Relaxed surfaces of NaH (Pm-3m)

Miller indices refer to the conventional cell with roughly a = 2.9 Å. A slab's termination, or an adsorbate's site, needn't be the most stable one. Unless it was free, the lattice is the bulk crystal's, which may come from another functional.

A (111) slab (18 H and 18 Na atoms), relaxed in r2SCAN+rVV10 with the first 18 atoms held:
36
Lattice="4.1115 0 0 0 7.1214 0 0 0 29.9267" pbc="T T F"
Na 2.056 1.187 11.606
Na 0 4.748 11.606
H 0 0 12.446
H 2.056 3.561 12.446
Na 0 2.374 13.285
Na 2.056 5.934 13.285
H 2.056 1.187 14.124
H 0 4.748 14.124
Na 0 0 14.963
Na 2.056 3.561 14.963
H 0 2.374 15.803
H 2.056 5.934 15.803
Na 2.056 1.187 16.642
Na 0 4.748 16.642
H 0 0 17.481
H 2.056 3.561 17.481
Na 0 2.374 18.32
Na 2.056 5.934 18.32
Na 2.056 1.014 6.978
H 0 0.448 7.475
H 2.056 3.047 7.66
Na 0 2.788 8.625
Na 2.056 5.004 8.736
H 0 4.842 9.355
Na 0 7.083 9.802
H 2.056 6.59 10.286
H 0 2.039 10.677
H 0 5.082 19.25
H 2.056 0.532 19.641
Na 0 0.039 20.125
H 0 2.28 20.571
Na 2.056 2.118 21.19
Na 0 4.333 21.301
H 2.056 4.074 22.267
H 0 6.674 22.451
Na 2.056 6.107 22.948

A (100) slab (10 H and 10 Na atoms), relaxed in r2SCAN+rVV10 with the first 10 atoms held:
20
Lattice="4.1115 0 0 0 4.1115 0 0 0 29.3564" pbc="T T F"
Na 0 0 11.771
Na 2.056 2.056 11.771
H 2.056 0 13.225
H 0 2.056 13.225
Na 0 0 14.678
Na 2.056 2.056 14.678
H 2.056 0 16.132
H 0 2.056 16.132
Na 0 0 17.585
Na 2.056 2.056 17.585
H 2.056 0 7.801
Na 0 0 8.685
Na 2.056 2.056 8.685
H 0 2.056 9.707
H 2.056 0 10.618
H 0 2.056 18.739
H 2.056 0 19.649
Na 0 0 20.672
Na 2.056 2.056 20.672
H 0 2.056 21.555

A (111) slab (24 H and 24 Na atoms), relaxed in r2SCAN+rVV10 with the first 14 atoms held:
48
Lattice="4.1115 0 0 0 7.1214 0 0 0 34.9622" pbc="T T F"
Na 0 0 14.963
Na 2.056 3.561 14.963
H 0 2.374 15.803
H 2.056 5.934 15.803
Na 2.056 1.187 16.642
Na 0 4.748 16.642
H 0 0 17.481
H 2.056 3.561 17.481
Na 0 2.374 18.32
Na 2.056 5.934 18.32
H 2.056 1.187 19.16
H 0 4.748 19.16
Na 0 0 19.999
Na 2.056 3.561 19.999
Na 2.056 1.179 6.905
H 0 0.544 7.12
H 2.056 3.272 7.545
Na 2.056 5.382 8.226
Na 0 2.925 8.417
H 0 5.041 9.165
H 2.056 0.374 9.289
Na 0 0.078 9.653
H 0 2.295 10.691
Na 2.056 1.679 11.151
Na 0 4.525 11.292
H 0 6.764 12.101
H 2.056 3.821 12.261
Na 2.056 5.965 13.134
Na 0 2.407 13.225
H 2.056 1.25 13.922
H 0 4.676 14.214
H 2.056 6.006 20.748
H 0 2.311 21.041
Na 2.056 1.154 21.737
Na 0 4.717 21.828
H 0 6.861 22.701
H 2.056 3.918 22.861
Na 2.056 6.157 23.671
Na 0 1.882 23.812
H 2.056 1.266 24.271
Na 2.056 3.483 25.309
H 0 3.187 25.674
H 2.056 5.641 25.798
Na 2.056 0.636 26.545
Na 0 5.3 26.736
H 0 0.289 27.417
H 2.056 3.016 27.842
Na 0 2.382 28.057

A (310) slab (30 H and 30 Na atoms), relaxed in r2SCAN+rVV10 with the first 24 atoms held:
60
Lattice="5.8146 0 0 0 9.1936 0 0 0 28.6104" pbc="T T F"
H 1.454 3.677 12.007
H 4.361 3.677 12.007
Na 0 8.274 12.007
Na 2.907 8.274 12.007
H 1.454 0.919 12.926
H 4.361 0.919 12.926
Na 0 5.516 12.926
Na 2.907 5.516 12.926
Na 0 2.758 13.846
Na 2.907 2.758 13.846
H 1.454 7.355 13.846
H 4.361 7.355 13.846
Na 0 0 14.765
Na 2.907 0 14.765
H 1.454 4.597 14.765
H 4.361 4.597 14.765
H 1.454 1.839 15.684
H 4.361 1.839 15.684
Na 0 6.436 15.684
Na 2.907 6.436 15.684
Na 0 3.677 16.604
Na 2.907 3.677 16.604
H 1.454 8.274 16.604
H 4.361 8.274 16.604
H 1.541 2.017 7.284
Na 5.697 6.664 7.399
Na 5.724 3.394 7.594
H 1.554 7.957 7.565
H 4.285 5.045 7.892
Na 2.946 0.4 7.988
Na 2.786 3.582 8.259
H 4.436 8.148 8.409
Na 0.243 0.326 8.481
H 1.188 4.938 8.549
H 4.477 2.122 9.113
Na 2.729 6.705 9.164
H 1.637 0.721 10.145
Na 5.601 5.325 10.158
Na 0.089 2.123 11.132
Na 2.983 2.151 11.135
H 1.332 6.713 11.128
H 4.227 6.692 11.178
H 1.32 5.259 17.433
Na 0.076 0.607 17.476
Na 2.996 0.635 17.478
H 4.239 5.239 17.482
H 4.544 2.037 18.466
Na 2.694 6.626 18.452
Na 5.636 5.246 19.446
H 1.57 0.636 19.498
Na 3.151 2.432 20.129
H 4.095 7.014 20.061
H 1.529 3.804 20.201
Na 5.694 8.369 20.352
Na 0.039 2.358 20.623
H 1.377 6.907 20.719
H 4.462 3.995 21.045
Na 2.817 8.558 21.017
Na 2.79 5.287 21.212
H 4.448 0.741 21.327

A (210) slab (24 H and 24 Na atoms), relaxed in r2SCAN+rVV10 with the first 22 atoms held:
48
Lattice="5.8146 0 0 2.9073 6.5009 0 0 0 30.4221" pbc="T T F"
H 4.361 5.851 11.961
H 7.268 5.851 11.961
Na 2.907 3.901 12.611
Na 5.815 3.901 12.611
H 1.454 1.95 13.261
H 4.361 1.95 13.261
Na 0 0 13.911
Na 2.907 0 13.911
H 4.361 4.551 14.561
H 7.268 4.551 14.561
Na 2.907 2.6 15.211
Na 5.815 2.6 15.211
H 1.454 0.65 15.861
H 4.361 0.65 15.861
Na 2.907 5.201 16.511
Na 5.815 5.201 16.511
H 1.454 3.25 17.161
H 4.361 3.25 17.161
Na 2.907 1.3 17.811
Na 5.815 1.3 17.811
H 4.361 5.851 18.461
H 7.268 5.851 18.461
Na 2.907 6.293 7.271
Na 2.907 2.832 7.486
H 1.445 1.277 7.756
H 4.37 1.277 7.756
H 4.28 4.601 8.019
H 7.349 4.601 8.019
Na 5.815 6.163 8.152
Na 5.815 2.909 8.771
Na 2.907 4.514 9.923
H 1.463 2.858 10.665
H 4.352 2.858 10.665
Na 2.907 1.228 11.332
Na 5.815 1.267 11.466
Na 2.907 3.933 18.957
Na 5.815 3.973 19.091
H 1.444 2.343 19.757
H 4.37 2.343 19.757
Na 5.815 0.687 20.499
Na 2.907 2.292 21.651
Na 5.815 5.539 22.27
H 1.373 0.6 22.403
H 4.442 0.6 22.403
H 4.352 3.924 22.666
H 7.277 3.924 22.666
Na 5.815 2.369 22.936
Na 2.907 5.409 23.151

A (310) slab (15 H and 15 Na atoms), relaxed in r2SCAN+rVV10 with the first 10 atoms held:
30
Lattice="2.9073 0 0 0 9.1936 0 0 0 27.6911" pbc="T T F"
H 1.454 3.677 12.007
Na 0 8.274 12.007
H 1.454 0.919 12.926
Na 0 5.516 12.926
Na 0 2.758 13.846
H 1.454 7.355 13.846
Na 0 0 14.765
H 1.454 4.597 14.765
H 1.454 1.839 15.684
Na 0 6.436 15.684
H 1.454 1.939 7.54
Na 0 3.359 7.507
H 1.454 8.036 7.52
Na 0 6.637 7.754
Na 0 0.368 8.282
H 1.454 4.927 8.377
H 1.454 0.479 10.234
Na 0 5.051 10.274
Na 0 1.8 11.202
H 1.454 6.428 11.222
Na 0 3.716 16.489
H 1.454 8.281 16.469
Na 0 0.465 17.418
H 1.454 5.037 17.457
H 1.454 0.589 19.314
Na 0 5.148 19.409
Na 0 8.073 19.937
Na 0 2.157 20.184
H 1.454 3.577 20.151
H 1.454 6.674 20.171

A (310) slab (42 H and 42 Na atoms), relaxed in r2SCAN+rVV10 with the first 24 atoms held:
84
Lattice="5.8146 0 0 0 9.1936 0 0 0 34.1266" pbc="T T F"
Na 0 0 14.765
Na 2.907 0 14.765
H 1.454 4.597 14.765
H 4.361 4.597 14.765
H 1.454 1.839 15.684
H 4.361 1.839 15.684
Na 0 6.436 15.684
Na 2.907 6.436 15.684
Na 0 3.677 16.604
Na 2.907 3.677 16.604
H 1.454 8.274 16.604
H 4.361 8.274 16.604
Na 0 0.919 17.523
Na 2.907 0.919 17.523
H 1.454 5.516 17.523
H 4.361 5.516 17.523
H 1.454 2.758 18.442
H 4.361 2.758 18.442
Na 0 7.355 18.442
Na 2.907 7.355 18.442
H 1.454 0 19.362
H 4.361 0 19.362
Na 0 4.597 19.362
Na 2.907 4.597 19.362
H 2.106 4.152 6.208
Na 5.169 8.772 6.334
H 1.136 0.553 6.9
Na 0.364 5.17 6.929
Na 2.58 2.228 7.115
H 4.702 6.838 7.14
Na 3.266 5.295 7.618
H 3.99 0.711 7.682
H 4.932 3.947 8.497
Na 2.341 8.543 8.512
Na 5.718 1.711 8.594
H 1.564 6.304 8.632
H 2 2.821 9.376
Na 5.271 7.436 9.41
H 0.614 0.056 9.953
Na 0.84 4.64 9.999
Na 3.728 3.951 10.546
H 3.518 8.507 10.547
Na 2.281 1.163 11.018
H 4.993 5.794 11.038
Na 5.206 0.269 11.788
H 2.082 4.846 11.843
H 4.193 2.349 12.063
Na 3.125 6.922 12.101
Na 0.343 5.853 12.945
H 1.178 1.262 12.969
H 4.505 8.017 13.534
Na 2.774 3.357 13.564
Na 5.715 2.826 13.929
H 1.593 7.398 13.946
Na 2.807 1.771 20.197
H 4.5 6.392 20.181
Na 5.681 1.24 20.563
H 1.598 5.773 20.593
H 4.085 3.335 21.158
Na 3.25 7.937 21.182
Na 0.218 6.869 22.026
H 1.285 2.248 22.064
Na 2.299 4.328 22.339
H 4.989 8.945 22.284
Na 5.188 3.434 23.109
H 2.086 7.996 23.089
Na 0.82 0.646 23.581
H 0.611 5.284 23.58
Na 3.748 9.151 24.127
H 3.521 4.54 24.173
Na 2.364 6.354 24.716
H 4.908 1.775 24.75
Na 2.81 2.886 25.533
H 4.472 7.487 25.495
H 2.025 0.65 25.629
Na 5.248 5.248 25.615
H 1.083 3.886 26.445
Na 0.359 8.495 26.509
Na 5.487 2.369 27.012
H 1.794 6.952 26.986
H 4.043 4.044 27.227
Na 3.271 8.62 27.197
Na 2.262 5.018 27.793
H 5.013 0.445 27.919

A (210) slab (32 H and 32 Na atoms), relaxed in r2SCAN+rVV10 with the first 18 atoms held:
64
Lattice="5.8146 0 0 2.9073 6.5009 0 0 0 35.6228" pbc="T T F"
Na 2.907 2.6 15.211
Na 5.815 2.6 15.211
H 1.454 0.65 15.861
H 4.361 0.65 15.861
Na 2.907 5.201 16.511
Na 5.815 5.201 16.511
H 1.454 3.25 17.161
H 4.361 3.25 17.161
Na 2.907 1.3 17.811
Na 5.815 1.3 17.811
H 4.361 5.851 18.461
H 7.268 5.851 18.461
Na 2.907 3.901 19.112
Na 5.815 3.901 19.112
H 1.454 1.95 19.762
H 4.361 1.95 19.762
Na 0 0 20.412
Na 2.907 0 20.412
Na 2.907 6.391 7.296
Na 2.907 2.95 7.355
H 1.488 1.36 7.832
H 4.327 1.36 7.832
H 4.286 4.636 7.84
H 7.343 4.636 7.84
Na 5.815 6.136 8.107
Na 5.815 2.945 8.66
Na 2.907 4.857 9.89
Na 2.907 1.379 10.437
H 1.466 3.119 10.686
H 4.349 3.119 10.686
H 4.36 6.241 10.974
H 7.269 6.241 10.974
Na 5.815 4.632 11.489
Na 5.815 1.476 11.579
Na 2.907 3.408 12.61
H 1.46 1.739 13.414
H 4.355 1.739 13.414
Na 2.907 0.051 13.878
Na 2.907 6.481 14.028
H 4.333 4.651 14.351
H 7.297 4.651 14.351
H 4.333 4.45 21.272
H 7.297 4.45 21.272
Na 2.907 2.62 21.595
Na 5.815 2.549 21.744
H 1.447 0.861 22.209
H 4.367 0.861 22.209
Na 2.907 5.693 23.013
Na 2.907 1.124 24.044
Na 5.815 4.47 24.134
H 1.454 2.861 24.648
H 4.36 2.861 24.648
H 4.349 5.982 24.937
H 7.28 5.982 24.937
Na 5.815 1.222 25.186
Na 2.907 4.245 25.733
Na 5.815 6.156 26.963
Na 5.815 2.965 27.516
H 1.42 1.241 27.791
H 4.395 1.241 27.791
H 4.286 4.466 27.782
H 7.343 4.466 27.782
Na 2.907 2.71 28.327
Na 2.907 6.151 28.267

A (100) slab (14 H and 14 Na atoms), relaxed in r2SCAN+rVV10 with the first 10 atoms held:
28
Lattice="4.1115 0 0 0 4.1115 0 0 0 35.171" pbc="T T F"
Na 0 0 14.678
Na 2.056 2.056 14.678
H 2.056 0 16.132
H 0 2.056 16.132
Na 0 0 17.585
Na 2.056 2.056 17.585
H 2.056 0 19.039
H 0 2.056 19.039
Na 0 0 20.493
Na 2.056 2.056 20.493
H 2.056 0 7.662
Na 0 0 8.503
Na 2.056 2.056 8.503
H 0 2.056 9.437
H 2.056 0 10.627
Na 0 0 11.662
Na 2.056 2.056 11.662
H 0 2.056 12.796
H 2.056 0 13.47
H 0 2.056 21.701
H 2.056 0 22.375
Na 0 0 23.508
Na 2.056 2.056 23.508
H 0 2.056 24.544
H 2.056 0 25.734
Na 0 0 26.668
Na 2.056 2.056 26.668
H 0 2.056 27.509
